Relaxed crystal structures

HfTaAs (Pnma), relaxed in r2SCAN:
{"group": "Pnma", "cell": {"a": 7.027, "b": 3.569, "c": 8.513}, "sites": [["Hf", "4c", 0.0379, 0.25, 0.165], ["Ta", "4c", 0.1378, 0.25, 0.5599], ["As", "4c", 0.2585, 0.25, 0.8546]]}

Hf3TaC4 (R-3m), relaxed in r2SCAN:
{"group": "R-3m", "cell": {"a": 3.245, "c": 31.853}, "sites": [["Hf", "3a", 0, 0, 0], ["Hf", "6c", 0, 0, 0.2493], ["Ta", "3b", 0, 0, 0.5], ["C", "6c", 0, 0, 0.1273], ["C", "6c", 0, 0, 0.3758]]}

HfTaC (Pnma), relaxed in r2SCAN:
{"group": "Pnma", "cell": {"a": 10.93, "b": 3.221, "c": 5.088}, "sites": [["Hf", "4c", 0.2144, 0.25, 0.2137], ["Ta", "4c", 0.0322, 0.25, 0.7496], ["C", "4c", 0.3805, 0.25, 0.4752]]}

HfTaC (F-43m), relaxed in r2SCAN:
{"group": "F-43m", "cell": {"a": 8.953}, "sites": [["Hf", "16e", 0.3738, 0.3738, 0.3738], ["Ta", "16e", 0.8775, 0.8775, 0.8775], ["C", "16e", 0.1215, 0.1215, 0.1215]]}

HfTaC (I-4m2), no spin, relaxed in r2SCAN:
{"group": "I-4m2", "cell": {"a": 6.267, "c": 9.133}, "sites": [["Hf", "8i", 0.7504, 0, 0.3711], ["Ta", "8i", 0.7513, 0, 0.8814], ["C", "8i", 0.2424, 0, 0.1221]]}

Hf2TcRu (Fm-3m), no spin, relaxed in r2SCAN:
{"group": "Fm-3m", "cell": {"a": 6.473}, "sites": [["Tc", "4a", 0, 0, 0], ["Ru", "4b", 0.5, 0.5, 0.5], ["Hf", "8c", 0.25, 0.25, 0.25]]}
